Relaxed point defects in NaTh2P3 (Immm)

Each is one defect in a periodic cell, named by the atoms that it adds and removes. Nearby atoms may have rearranged, and its site needn't be the most stable one. Unless it was free, the lattice is the bulk crystal's, which may come from another functional.

One P vacancy (Na8P23Th16, charge +3), loosely relaxed in r2SCAN:
47
Lattice="8.4394 0 -5.7769 -8.4394 0 -5.7769 0 12.8433 0" pbc="T T T"
P -0.006 0.078 -8.668
Th -2.238 1.908 -8.668
Th 2.24 1.904 -8.67
P -4.204 3.926 -8.67
P 4.189 3.926 -8.669
Na -2.277 6.672 -8.671
Na 2.273 6.669 -8.669
P -0.002 8.844 -8.669
Th 2.091 10.747 -8.671
Th -2.096 10.751 -8.672
P -2.025 2.459 -5.834
P 2.026 2.459 -5.83
Th -4.226 4.361 -5.781
Th 4.213 4.362 -5.781
P -2.107 6.387 -5.818
P 2.098 6.388 -5.818
Th -4.222 8.492 -5.78
Th -0.003 8.48 -5.782
Th 4.218 8.491 -5.779
P -6.339 10.399 -5.779
P -2.114 10.399 -5.788
P 2.102 10.398 -5.787
P 6.324 10.4 -5.779
Na -4.22 12.768 -5.781
Na -0.006 12.836 -5.782
Na 4.214 12.77 -5.78
Na 8.437 12.832 -5.777
P -6.412 2.458 -5.731
P 6.414 2.461 -5.73
P -6.342 6.388 -5.744
P 6.333 6.387 -5.746
Th -0.007 4.409 -5.602
P -0.006 0.026 -2.891
Th -2.121 2.021 -2.89
Th 2.12 2.02 -2.894
P -0.009 4.063 -2.892
Na -2.141 6.494 -2.893
Na 2.133 6.498 -2.892
P -0.002 8.834 -2.892
P -4.209 8.872 -2.891
P 4.208 8.873 -2.891
Th -2.083 10.756 -2.895
Th 2.077 10.755 -2.894
P -4.209 12.839 -2.892
P 4.207 12.839 -2.893
Th -0.006 4.408 -0.183
Th -0.005 8.482 -0.002

One P vacancy (Na8P23Th16, charge +1), loosely relaxed in r2SCAN:
47
Lattice="8.4394 0 -5.7769 -8.4394 0 -5.7769 0 12.8433 0" pbc="T T T"
P -0.012 0.023 -8.669
P 4.206 0.009 -8.668
Th -2.155 2.009 -8.671
Th 2.144 2.003 -8.668
P -4.202 3.961 -8.669
P 4.184 3.963 -8.671
Na -2.206 6.601 -8.671
Na 2.196 6.593 -8.669
P 0.004 8.846 -8.67
Th -2.105 10.789 -8.67
Th 2.093 10.792 -8.67
P -4.198 12.836 -8.669
P -6.362 2.444 -5.764
P -2.078 2.443 -5.797
P 2.078 2.44 -5.793
P 6.358 2.441 -5.772
Th -4.226 4.374 -5.781
Th 4.212 4.376 -5.782
P -6.338 6.392 -5.762
P -2.103 6.391 -5.806
P 2.099 6.393 -5.801
P 6.334 6.393 -5.759
Th -4.222 8.473 -5.784
Th -0.003 8.463 -5.78
Th 4.217 8.474 -5.78
P -6.335 10.396 -5.782
P -2.115 10.393 -5.777
P 2.104 10.396 -5.78
P 6.326 10.393 -5.786
Na -4.216 12.789 -5.78
Na -0.008 12.84 -5.784
Na 4.221 12.79 -5.78
Na 8.435 12.837 -5.776
Th -0.007 4.341 -5.706
P -0.002 0.023 -2.893
Th -2.127 2.041 -2.892
Th 2.121 2.045 -2.891
P -0.007 4.068 -2.89
Na -2.12 6.464 -2.894
Na 2.119 6.469 -2.893
P -4.219 8.856 -2.894
P 0.004 8.86 -2.893
P 4.211 8.856 -2.894
Th -2.107 10.776 -2.894
Th 2.096 10.787 -2.893
Th -0.007 4.343 -0.074
Th -0.002 8.46 -0.006

One P vacancy (Na8P23Th16, charge +2, atomic moments summing to 0.3 μB), loosely relaxed in r2SCAN:
47
Lattice="8.4394 0 -5.7769 -8.4394 0 -5.7769 0 12.8433 0" pbc="T T T"
P -4.195 0.013 -8.669
P -0.006 0.037 -8.668
P 4.193 0.018 -8.669
Th -2.149 1.982 -8.669
Th 2.151 1.982 -8.669
P -4.195 3.936 -8.67
P 4.181 3.939 -8.669
Na -2.231 6.626 -8.671
Na 2.227 6.622 -8.67
P 0 8.841 -8.67
Th -2.096 10.76 -8.671
Th 2.09 10.756 -8.671
P -6.383 2.443 -5.755
P -2.055 2.446 -5.808
P 2.056 2.442 -5.805
P 6.383 2.446 -5.756
Th -4.226 4.364 -5.781
Th 4.212 4.366 -5.782
P -6.341 6.39 -5.754
P -2.104 6.389 -5.808
P 2.099 6.391 -5.808
P 6.334 6.389 -5.756
Th -4.222 8.481 -5.781
Th -0.003 8.475 -5.784
Th 4.217 8.482 -5.781
P -6.335 10.4 -5.781
P -2.118 10.398 -5.782
P 2.104 10.4 -5.783
P 6.322 10.399 -5.782
Na -4.221 12.778 -5.781
Na -0.007 12.835 -5.78
Na 4.217 12.779 -5.78
Na 8.434 12.834 -5.779
Th -0.004 4.359 -5.679
P -0.005 0.026 -2.891
Th -2.132 2.029 -2.89
Th 2.13 2.03 -2.893
P -0.009 4.079 -2.893
Na -2.128 6.484 -2.892
Na 2.12 6.485 -2.892
P -4.215 8.868 -2.892
P -0.002 8.851 -2.893
P 4.212 8.867 -2.892
Th -2.103 10.778 -2.894
Th 2.093 10.779 -2.894
Th -0.004 4.358 -0.106
Th -0.003 8.475 -0.002

One Th vacancy (Na8P24Th15, charge -4), loosely relaxed in r2SCAN:
47
Lattice="8.4394 0 -5.7769 -8.4394 0 -5.7769 0 12.8433 0" pbc="T T T"
Th -2.062 2.13 -8.726
Th 2.066 2.131 -8.724
Na -2.057 6.292 -8.707
Na 2.052 6.288 -8.706
P 0.003 8.846 -8.674
Th -2.113 10.811 -8.691
Th 2.108 10.808 -8.694
P 0.002 12.835 -8.675
P -0.001 3.982 -8.574
Na -4.228 0.109 -5.78
Na 0.002 0.059 -5.779
Na 4.232 0.105 -5.78
P -6.216 2.334 -5.781
P 6.224 2.344 -5.778
P -2.174 2.424 -5.778
P 2.178 2.419 -5.782
Th -4.308 4.347 -5.782
Th -0.001 4.301 -5.782
Th 4.303 4.346 -5.782
P -2.096 6.438 -5.782
P 2.096 6.442 -5.78
P -6.196 6.52 -5.781
P 6.196 6.518 -5.78
Th -4.213 8.478 -5.781
Th 0.002 8.453 -5.781
Th 4.219 8.476 -5.782
P -6.384 10.382 -5.782
P -2.078 10.439 -5.782
P 2.074 10.436 -5.782
P 6.375 10.385 -5.783
P -0.001 3.983 -2.989
P -4.218 0.003 -2.89
P 4.221 0.001 -2.894
P -4.22 4.033 -2.894
P 4.219 4.03 -2.893
Na -2.054 6.291 -2.858
Na 2.051 6.291 -2.859
P 0.004 8.846 -2.887
P -4.217 8.9 -2.893
P 4.223 8.9 -2.894
Th -2.113 10.81 -2.873
Th 2.108 10.808 -2.873
P 0.001 12.835 -2.883
Th -2.063 2.129 -2.835
Th 2.065 2.132 -2.834
Na 0 0.166 -0.002
Th 0.002 8.285 -0.004

One Th vacancy (Na8P24Th15, charge -3, atomic moments summing to 0.5 μB), loosely relaxed in r2SCAN:
47
Lattice="8.4394 0 -5.7769 -8.4394 0 -5.7769 0 12.8433 0" pbc="T T T"
P 0.003 0.003 -8.674
Th -2.072 2.108 -8.721
Th 2.091 2.1 -8.708
Na -2.047 6.3 -8.702
Na 2.049 6.302 -8.705
P 0.001 8.837 -8.675
Th -2.106 10.797 -8.691
Th 2.102 10.79 -8.693
P 0.014 3.975 -8.564
Na 0.002 0.041 -5.779
Na -4.234 0.104 -5.778
Na 4.24 0.099 -5.785
P -6.268 2.377 -5.767
P -2.158 2.44 -5.79
P 2.167 2.438 -5.767
P 6.28 2.392 -5.792
Th -0.003 4.322 -5.783
Th -4.304 4.378 -5.781
Th 4.297 4.381 -5.783
P -2.103 6.436 -5.781
P 2.103 6.435 -5.78
P -6.195 6.508 -5.786
P 6.194 6.511 -5.778
Th -4.221 8.488 -5.782
Th 0.005 8.457 -5.78
Th 4.217 8.487 -5.78
P -6.386 10.387 -5.783
P -2.081 10.437 -5.784
P 2.075 10.442 -5.782
P 6.377 10.385 -5.782
P -0.016 3.975 -2.997
P -0.001 0.001 -2.885
P 4.222 0.012 -2.895
Th -2.09 2.1 -2.854
P -4.222 4.019 -2.894
P 4.221 4.004 -2.894
Na -2.053 6.303 -2.857
Na 2.044 6.3 -2.86
P 0.003 8.838 -2.886
P -4.215 8.896 -2.893
P 4.223 8.901 -2.893
Th -2.107 10.794 -2.873
Th 2.101 10.795 -2.874
P -4.219 12.839 -2.891
Th 2.078 2.11 -2.835
Na 0 0.143 -0.002
Th 0.004 8.291 -0.004

One interstitial P atom (Na8P25Th16, charge +1), loosely relaxed in r2SCAN:
49
Lattice="8.4394 0 -5.7769 -8.4394 0 -5.7769 0 12.8433 0" pbc="T T T"
Th -0.037 4.273 -11.493
Na 0.02 12.803 -11.515
Na 2.183 6.395 -8.679
P 0.023 8.835 -8.715
Th 2.143 10.739 -8.715
Th -2.072 10.819 -8.696
P 0.023 0.018 -8.63
P -4.207 0.064 -8.642
Th -2.073 2.021 -8.554
Th 2.121 2.037 -8.592
P -0.005 3.973 -8.623
Na -1.916 6.474 -8.602
P 4.205 12.82 -8.638
P 4.233 3.974 -8.537
P -4.293 4.097 -8.483
P -4.836 6.069 -7.696
P -6.322 6.272 -5.985
Th -4.13 8.396 -5.907
P 2.108 6.419 -5.809
Th 0.025 8.491 -5.816
Th 4.228 8.491 -5.798
P -6.276 10.332 -5.806
P -2.1 10.395 -5.813
P 2.123 10.413 -5.802
P 6.353 10.403 -5.806
Na -4.196 12.8 -5.754
P -2.042 2.332 -5.684
P -6.288 2.412 -5.702
P 2.154 2.411 -5.688
P 6.264 2.416 -5.663
Th 0.031 4.329 -5.726
Th 4.195 4.393 -5.726
P 6.342 6.403 -5.717
Na 0.02 12.81 -5.74
Na 4.207 12.83 -5.745
Th -4.087 4.273 -5.587
P -1.942 6.394 -5.63
Na 1.278 6.474 -3.112
P 4.27 9.021 -2.956
P -4.208 8.788 -2.946
P -0.024 8.907 -2.902
Th -2.143 10.763 -2.921
Th 2.127 10.792 -2.905
Th -2.115 1.989 -2.783
Th 2.067 1.987 -2.805
P -0.031 3.912 -2.816
Na -2.189 6.433 -2.809
P -0.006 12.821 -2.841
Th -0.008 8.494 -0.038

One interstitial P atom (Na8P25Th16, charge +3), loosely relaxed in r2SCAN:
49
Lattice="8.4394 0 -5.7769 -8.4394 0 -5.7769 0 12.8433 0" pbc="T T T"
Na -0.005 0.178 -11.517
Th 0.003 8.414 -11.52
Na -2.012 6.314 -8.711
Na 2.051 6.306 -8.687
Th -2.137 10.823 -8.743
P -0.042 0.005 -8.621
Th -2.114 2.095 -8.638
Th 2.118 2.098 -8.615
P -4.221 4.026 -8.628
P 0 3.989 -8.648
P 4.217 4.022 -8.636
P -0.003 8.922 -8.619
Th 2.034 10.927 -8.558
P -4.218 12.839 -8.598
P 4.231 0.106 -8.502
Th -4.22 8.019 -6.166
Th 4.223 8.5 -5.871
Th 0.043 4.321 -5.761
Th 8.401 4.319 -5.762
P -6.411 6.338 -5.798
P -2.031 6.34 -5.801
P 2.103 6.47 -5.807
P 6.334 6.468 -5.809
P -6.127 10.36 -5.769
P -2.329 10.364 -5.759
P 2.086 10.403 -5.783
P 6.347 10.401 -5.781
Na 4.224 0.147 -5.697
Na 0.013 0.185 -5.74
Na -4.206 0.365 -5.719
P -6.345 2.418 -5.742
P -2.085 2.422 -5.744
P 2.151 2.437 -5.731
P 6.292 2.441 -5.731
Th -4.216 4.258 -5.73
Th 4.221 4.388 -5.744
Th 0.002 8.418 -5.746
P -4.231 10.371 -4.666
P -4.217 8.776 -3.152
P 4.223 8.818 -3.057
Th 2.132 10.826 -2.969
P 0.04 0.007 -2.851
Th 2.118 2.095 -2.862
P 0.003 3.991 -2.87
Na -2.051 6.306 -2.911
Na 2.008 6.316 -2.932
Th -2.114 2.102 -2.836
P 0.013 8.923 -2.842
Th -2.035 10.924 -2.782

One interstitial P atom (Na8P25Th16, charge -1), loosely relaxed in r2SCAN:
49
Lattice="8.4394 0 -5.7769 -8.4394 0 -5.7769 0 12.8433 0" pbc="T T T"
Th -2.046 2.019 -8.673
Th 2.159 2.042 -8.67
P -4.149 3.881 -8.708
P 0.05 3.961 -8.665
Na -2.114 6.391 -8.653
P 0.044 8.836 -8.665
P -4.15 8.928 -8.708
Th 2.156 10.745 -8.677
Th -2.049 10.784 -8.686
P -4.164 12.82 -8.674
P 0.07 12.825 -8.687
P 4.258 3.964 -8.623
P 4.26 8.842 -8.63
Na 2.247 6.306 -8.332
P -5.713 6.375 -7.08
P -6.272 2.396 -5.785
P -2.083 2.396 -5.783
P 2.165 2.389 -5.786
P 6.431 2.422 -5.782
Th 0.024 4.298 -5.811
Th -8.345 4.361 -5.801
Th -4.195 4.378 -5.787
P 6.391 6.404 -5.795
Th -4.208 8.415 -5.796
Th -8.361 8.455 -5.803
Th 0.022 8.496 -5.818
P -6.287 10.407 -5.796
P -2.097 10.398 -5.795
P 2.147 10.411 -5.794
P 6.408 10.385 -5.79
Na -8.37 12.83 -5.796
Na -4.184 12.821 -5.789
Na 0.037 12.83 -5.795
Na 4.261 12.812 -5.778
Th 4.285 4.329 -5.74
P -2.004 6.396 -5.723
P 2.154 6.399 -5.705
Th 4.277 8.472 -5.749
P -6.413 6.424 -5.057
Na 1.107 6.403 -3.251
Th -2.092 2.015 -2.886
Th 2.169 2.024 -2.904
P 0 3.891 -2.917
Na -2.297 6.409 -2.871
P 0.002 8.905 -2.922
Th -2.092 10.78 -2.905
Th 2.166 10.779 -2.909
P -4.197 12.816 -2.891
P 0.032 12.828 -2.905

One interstitial P atom (Na8P25Th16, charge +2, atomic moments summing to 0.5 μB), loosely relaxed in r2SCAN:
49
Lattice="8.4394 0 -5.7769 -8.4394 0 -5.7769 0 12.8433 0" pbc="T T T"
Th -0.048 4.276 -11.501
Na 0.023 12.797 -11.514
Na 2.167 6.417 -8.667
P 0.024 8.833 -8.718
Th 2.137 10.745 -8.713
Th -2.074 10.811 -8.697
P 0.017 0.014 -8.628
P -4.209 0.067 -8.638
Th -2.056 2.002 -8.57
Th 2.117 2.024 -8.573
P -0.005 3.966 -8.627
Na -1.89 6.483 -8.622
P 4.208 12.82 -8.635
P 4.223 3.978 -8.517
P -4.312 4.13 -8.469
P -4.764 6.097 -7.686
P -6.28 6.272 -6.043
Th -4.129 8.435 -5.897
P 2.107 6.413 -5.79
Th 0.019 8.498 -5.817
Th 4.23 8.493 -5.81
P -6.286 10.341 -5.81
P -2.097 10.406 -5.816
P 2.123 10.405 -5.804
P 6.359 10.4 -5.808
Na -4.201 12.792 -5.753
P -2.056 2.33 -5.697
P -6.285 2.422 -5.694
P 2.165 2.421 -5.675
P 6.258 2.416 -5.659
Th 0.029 4.328 -5.733
Th 4.203 4.4 -5.726
P -1.985 6.377 -5.662
P 6.352 6.403 -5.724
Na 0.026 12.797 -5.741
Na 4.204 12.826 -5.744
Th -4.086 4.227 -5.519
Na 1.291 6.462 -3.1
P -4.215 8.789 -2.953
P 4.259 9.005 -2.964
P -0.022 8.896 -2.905
Th -2.14 10.759 -2.927
Th 2.115 10.795 -2.911
Th -2.112 1.982 -2.768
Th 2.056 1.977 -2.801
P -0.032 3.91 -2.82
Na -2.205 6.446 -2.817
P -0.016 12.825 -2.844
Th -0.013 8.501 -0.038

One interstitial Th atom (Na8P24Th17, charge +4), relaxed in r2SCAN:
49
Lattice="8.4394 0 -5.7769 -8.4394 0 -5.7769 0 12.8433 0" pbc="T T T"
P 0.146 0.003 -9.037
Th -2.104 2.109 -8.641
Th 2.11 2.201 -8.556
P -4.188 4.016 -8.633
P -0.031 4.023 -8.64
P 4.249 4.02 -8.638
Na -2.118 6.422 -8.635
Na 2.109 6.421 -8.642
P -4.192 8.826 -8.633
P -0.033 8.823 -8.641
P 4.246 8.822 -8.639
Th 2.102 10.643 -8.555
Th -2.116 10.735 -8.639
P -4.353 -0.001 -8.253
Na -3.022 0.003 -5.764
P -2.033 2.502 -5.752
P 6.261 2.494 -5.752
P -6.327 2.695 -5.752
P -6.34 10.147 -5.75
P -2.043 10.342 -5.75
P 6.251 10.353 -5.751
Na 7.293 12.841 -5.754
Th -6.291 -0.001 -5.729
Na 0.245 0.006 -5.72
P 2.114 2.402 -5.747
Th -4.166 4.449 -5.748
Th 0.018 4.416 -5.747
Th 4.2 4.413 -5.746
Th 8.381 4.447 -5.748
P -6.334 6.424 -5.748
P -2.072 6.424 -5.748
P 2.11 6.423 -5.746
P 6.286 6.418 -5.747
Th -4.167 8.396 -5.748
Th 0.014 8.429 -5.747
Th 4.202 8.432 -5.746
Th 8.375 8.396 -5.749
P 2.106 10.441 -5.745
Na 4.002 12.841 -5.724
P -4.359 -0.001 -3.281
Th -2.105 2.108 -2.864
Th 2.109 2.196 -2.934
P -0.033 4.023 -2.857
Na -2.11 6.422 -2.859
Na 2.107 6.421 -2.851
P -0.034 8.824 -2.858
Th -2.118 10.736 -2.863
Th 2.101 10.65 -2.932
P 0.13 0.003 -2.485

One interstitial Th atom (Na8P24Th17, charge +3, atomic moments summing to 0.5 μB), relaxed in r2SCAN:
49
Lattice="8.4394 0 -5.7769 -8.4394 0 -5.7769 0 12.8433 0" pbc="T T T"
P 0.127 0 -9
Th -2.107 2.112 -8.639
Th 2.112 2.209 -8.6
P -4.181 4.033 -8.636
P -0.04 4.034 -8.637
P 4.258 4.035 -8.636
Na -2.113 6.422 -8.635
Na 2.108 6.422 -8.642
P -4.183 8.814 -8.635
P -0.043 8.808 -8.637
P 4.255 8.812 -8.637
Th 2.1 10.635 -8.599
Th -2.114 10.732 -8.638
P -4.342 0.001 -8.272
Na -3.02 0.003 -5.761
P 6.266 2.494 -5.751
P 6.251 10.356 -5.75
Na 7.296 12.841 -5.751
Th -6.284 0.001 -5.74
Na 0.262 0.004 -5.739
P 2.112 2.385 -5.748
P -2.034 2.499 -5.75
P -6.328 2.711 -5.749
Th -4.168 4.449 -5.748
Th 0.025 4.405 -5.748
Th 4.193 4.402 -5.746
Th 8.382 4.449 -5.748
P -6.333 6.423 -5.747
P -2.067 6.423 -5.747
P 2.11 6.423 -5.746
P 6.282 6.421 -5.746
Th -4.17 8.395 -5.748
Th 0.024 8.439 -5.748
Th 4.194 8.443 -5.746
Th 8.38 8.396 -5.748
P -6.34 10.134 -5.749
P -2.05 10.341 -5.749
P 2.106 10.458 -5.748
Na 3.972 12.839 -5.742
P -4.343 0.002 -3.246
Th -2.107 2.111 -2.862
Th 2.111 2.207 -2.896
P -0.04 4.033 -2.858
Na -2.113 6.422 -2.858
P -0.043 8.809 -2.859
Th 2.1 10.637 -2.895
Th -2.115 10.733 -2.863
Na 2.108 6.422 -2.85
P 0.122 0 -2.502

P in place of one Na atom (Na7P25Th16, charge +2), loosely relaxed in r2SCAN:
48
Lattice="8.4394 0 -5.7769 -8.4394 0 -5.7769 0 12.8433 0" pbc="T T T"
Th -0.003 4.443 -11.531
P 0.004 0.936 -11.229
P -0.001 0.108 -9.064
Na -2.124 6.441 -8.664
Na 2.126 6.431 -8.661
P 0.003 8.881 -8.688
Th -2.154 10.741 -8.736
Th 2.15 10.747 -8.735
Th -2.141 2.078 -8.576
Th 2.15 2.077 -8.577
P -0.002 3.992 -8.647
P 4.264 3.963 -8.629
P -2.144 2.447 -5.765
P 2.154 2.449 -5.767
Th -0.002 4.368 -5.757
P -6.318 6.385 -5.778
P -2.136 6.375 -5.779
P 2.136 6.365 -5.776
P 6.32 6.389 -5.782
Th -4.2 8.473 -5.803
Th 0.004 8.481 -5.81
Th 4.199 8.475 -5.805
P 6.302 10.348 -5.806
P -6.307 10.351 -5.807
P -2.092 10.407 -5.832
P 2.095 10.412 -5.835
Na -4.257 12.703 -5.792
Na 4.259 12.709 -5.791
Na 0.004 12.791 -5.802
P -6.563 2.229 -5.715
P 6.568 2.221 -5.712
Th -4.231 4.393 -5.742
Th 4.227 4.397 -5.743
Th -2.081 1.998 -2.95
Th 2.086 2.002 -2.952
P -4.219 -0.001 -2.901
P 0.001 0.002 -2.91
P 4.223 -0.001 -2.901
P -0.005 3.962 -2.868
P 4.17 3.962 -2.855
Na -2.09 6.426 -2.898
Na 2.088 6.421 -2.895
P -4.207 8.848 -2.92
P 0.004 8.844 -2.918
P 4.208 8.846 -2.917
Th -2.096 10.766 -2.9
Th 2.093 10.772 -2.905
Th -0.003 8.5 -0.025

P in place of one Na atom (Na7P25Th16, charge +4), loosely relaxed in r2SCAN:
48
Lattice="8.4394 0 -5.7769 -8.4394 0 -5.7769 0 12.8433 0" pbc="T T T"
P 0.004 0.041 -9.539
P -0.004 3.943 -8.681
Na -2.097 6.436 -8.667
Na 2.096 6.427 -8.666
P 0.004 8.893 -8.668
Th -2.152 10.736 -8.735
Th 2.152 10.741 -8.734
Th -2.137 2.042 -8.608
Th 2.145 2.046 -8.609
P -6.543 2.248 -5.784
P 6.549 2.246 -5.787
P -2.124 2.375 -5.786
P 2.127 2.382 -5.784
Th -4.197 4.414 -5.786
Th -0.002 4.36 -5.786
Th 4.194 4.416 -5.786
P -6.296 6.377 -5.786
P -2.12 6.365 -5.785
P 2.121 6.358 -5.785
P 6.297 6.381 -5.785
Th -4.176 8.475 -5.78
Th -0.004 8.501 -5.781
Th 4.168 8.472 -5.781
P -6.284 10.33 -5.783
P 6.281 10.313 -5.783
P -2.081 10.462 -5.781
P 2.076 10.464 -5.782
Na -4.237 12.706 -5.783
Na -0.001 12.728 -5.766
Na 4.242 12.704 -5.782
Th -2.141 2.044 -2.963
Th 2.148 2.049 -2.961
P -4.218 0.003 -2.892
P 4.222 0.004 -2.898
P -0.004 3.942 -2.889
P -4.222 3.958 -2.897
P 4.224 3.959 -2.899
Na -2.096 6.436 -2.905
Na 2.095 6.426 -2.907
P -4.22 8.842 -2.895
P 4.22 8.844 -2.891
P 0.004 8.891 -2.894
Th -2.154 10.732 -2.828
Th 2.151 10.741 -2.829
P 0.003 0.041 -2.042
P 0.006 1.062 -0.013
Th 0.004 4.496 -0.008
Th 0.003 8.495 -0.005

P in place of one Na atom (Na7P25Th16, charge -2), relaxed in r2SCAN:
48
Lattice="8.4394 0 -5.7769 -8.4394 0 -5.7769 0 12.8433 0" pbc="T T T"
Th -0.007 4.368 -11.499
Th 0 8.471 -11.5
P -0.005 12.842 -8.856
Th -2.119 2.057 -8.66
Th 2.109 2.058 -8.655
Th -2.122 10.778 -8.668
Th 2.109 10.778 -8.663
P 4.262 3.942 -8.62
P -4.275 3.953 -8.618
P -0.011 4.01 -8.617
Na -2.122 6.419 -8.622
Na 2.113 6.418 -8.627
P -0.001 8.826 -8.619
P -4.271 8.892 -8.618
P 4.273 8.893 -8.618
P -4.234 12.841 -8.605
P 4.221 12.84 -8.61
Na -0.116 12.789 -6.173
P -2.108 2.413 -5.769
P 2.095 2.427 -5.769
P -2.109 10.413 -5.775
P 2.087 10.426 -5.775
Na -4.232 -0.001 -5.719
P -6.302 2.524 -5.699
P 6.298 2.518 -5.697
Th -0.007 4.325 -5.732
Th -4.191 4.366 -5.727
Th 4.187 4.363 -5.733
P -6.315 6.413 -5.733
P -2.087 6.425 -5.731
P 2.075 6.408 -5.733
P 6.305 6.428 -5.734
Th -4.199 8.472 -5.728
Th 0 8.508 -5.734
Th 4.174 8.475 -5.733
P -6.304 10.322 -5.7
P 6.291 10.313 -5.705
Na 4.208 12.84 -5.719
P 0.023 0.03 -3.661
Th -2.039 1.981 -2.787
Th 2.032 1.993 -2.787
P -0.015 3.997 -2.834
Na -2.112 6.427 -2.844
Na 2.1 6.417 -2.845
P -0.001 8.839 -2.84
Th -2.032 10.861 -2.795
Th 2.025 10.855 -2.792
P -0.039 12.794 -1.513

P in place of one Na atom (Na7P25Th16, charge -4), loosely relaxed in r2SCAN:
48
Lattice="8.4394 0 -5.7769 -8.4394 0 -5.7769 0 12.8433 0" pbc="T T T"
P -0.002 12.841 -10.041
Th -1.985 1.921 -8.788
Th 1.985 1.932 -8.787
Th -1.984 10.913 -8.785
Th 1.989 10.926 -8.787
P -0.002 4.034 -8.743
Na -2.096 6.432 -8.744
Na 2.104 6.408 -8.742
P 0.005 8.812 -8.739
P 0.002 0.004 -7.915
Na 4.2 0.001 -5.854
P -6.294 2.515 -5.881
P 6.292 2.512 -5.88
Th 0.002 4.32 -5.858
Th -4.191 4.363 -5.851
P -6.32 6.421 -5.854
P 6.32 6.422 -5.855
Th -0.004 8.52 -5.853
P -6.289 10.331 -5.88
P 6.293 10.328 -5.878
Na -4.2 12.84 -5.854
P -2.105 2.406 -5.801
P 2.109 2.41 -5.801
Th 4.188 4.366 -5.844
P -2.077 6.42 -5.85
P 2.079 6.422 -5.848
Th -4.185 8.477 -5.839
Th 4.193 8.477 -5.846
P -2.108 10.436 -5.799
P 2.105 10.433 -5.801
Na -0.009 12.813 -5.402
P -4.199 0.002 -2.965
P 4.201 0.002 -2.965
P -4.273 3.976 -2.957
P -0.007 3.999 -2.963
P 4.266 3.965 -2.958
Na -2.135 6.424 -2.962
Na 2.138 6.422 -2.959
P 0.008 8.842 -2.958
P -4.266 8.874 -2.953
P 4.274 8.865 -2.954
Th -2.146 2.048 -2.916
Th 2.139 2.042 -2.917
Th -2.144 10.799 -2.912
Th 2.15 10.795 -2.916
P -0.001 12.84 -2.726
Th 0 4.356 -0.071
Th 0.001 8.487 -0.065

P in place of one Na atom (Na7P25Th16, charge +3, atomic moments summing to 0.5 μB), loosely relaxed in r2SCAN:
48
Lattice="8.4394 0 -5.7769 -8.4394 0 -5.7769 0 12.8433 0" pbc="T T T"
P 0.002 0.063 -9.292
P -0.004 3.957 -8.677
Na -2.103 6.437 -8.666
Na 2.103 6.43 -8.667
P 0.003 8.875 -8.668
Th -2.133 10.749 -8.722
Th 2.132 10.753 -8.724
Th -2.132 2.042 -8.602
Th 2.138 2.045 -8.601
P -6.553 2.24 -5.783
P 6.557 2.235 -5.783
P -2.133 2.408 -5.783
P 2.139 2.413 -5.784
Th -4.21 4.402 -5.784
Th -0.002 4.363 -5.784
Th 4.208 4.405 -5.785
P -6.302 6.378 -5.785
P -2.127 6.369 -5.784
P 2.124 6.36 -5.785
P 6.308 6.383 -5.785
Th -4.183 8.473 -5.784
Th -0.002 8.489 -5.783
Th 4.18 8.467 -5.783
P -6.295 10.335 -5.784
P 6.289 10.323 -5.785
P -2.084 10.439 -5.784
P 2.083 10.443 -5.785
Na -4.24 12.703 -5.784
Na 0 12.745 -5.786
Na 4.242 12.704 -5.783
Th -2.131 2.04 -2.963
Th 2.138 2.047 -2.965
P -4.22 3.962 -2.895
P -0.004 3.956 -2.891
P 4.219 3.964 -2.895
Na -2.103 6.434 -2.903
Na 2.102 6.427 -2.906
P -4.218 8.851 -2.896
P 0.004 8.874 -2.898
P 4.219 8.852 -2.894
P -4.219 12.842 -2.894
P 4.22 12.841 -2.896
Th -2.132 10.75 -2.847
Th 2.131 10.754 -2.846
P 0.004 0.062 -2.273
P 0.007 0.987 -0.005
Th 0 4.472 -0.008
Th 0.002 8.494 -0.006

P in place of one Na atom (Na7P25Th16, charge -1, atomic moments summing to 0.5 μB), loosely relaxed in r2SCAN:
48
Lattice="8.4394 0 -5.7769 -8.4394 0 -5.7769 0 12.8433 0" pbc="T T T"
Th -0.007 4.364 -11.514
Th -0.007 8.474 -11.513
P -0.007 12.839 -8.828
Th -2.108 2.053 -8.664
Th 2.091 2.056 -8.656
Th -2.108 10.779 -8.668
Th 2.096 10.784 -8.666
P 4.201 0.001 -8.616
P -4.252 3.96 -8.628
P -0.016 4.002 -8.625
P 4.229 3.966 -8.628
Na -2.109 6.419 -8.63
Na 2.093 6.421 -8.629
P 0.001 8.838 -8.625
P -4.244 8.871 -8.627
P 4.244 8.884 -8.627
P -4.217 12.838 -8.612
Na -0.056 12.796 -6.112
P -2.113 2.414 -5.761
P 2.103 2.427 -5.758
P -2.113 10.42 -5.765
P 2.1 10.415 -5.762
Na -4.24 0 -5.724
P -6.295 2.521 -5.715
P 6.292 2.495 -5.733
Th -0.008 4.329 -5.733
Th -4.197 4.376 -5.737
Th 4.188 4.369 -5.738
P -6.328 6.418 -5.74
P -2.085 6.426 -5.735
P 2.073 6.411 -5.734
P 6.316 6.419 -5.743
Th -4.198 8.468 -5.735
Th -0.006 8.505 -5.733
Th 4.188 8.462 -5.74
P -6.303 10.336 -5.733
P 6.284 10.321 -5.72
Na 4.202 12.839 -5.724
P 0.012 0.01 -3.542
Th -2.117 2.016 -2.814
Th 2.087 2.005 -2.794
P -0.013 3.953 -2.842
Na -2.122 6.425 -2.849
Na 2.11 6.418 -2.849
P -0.002 8.884 -2.842
Th -2.094 10.845 -2.8
Th 2.102 10.819 -2.813
P -0.041 12.816 -1.418
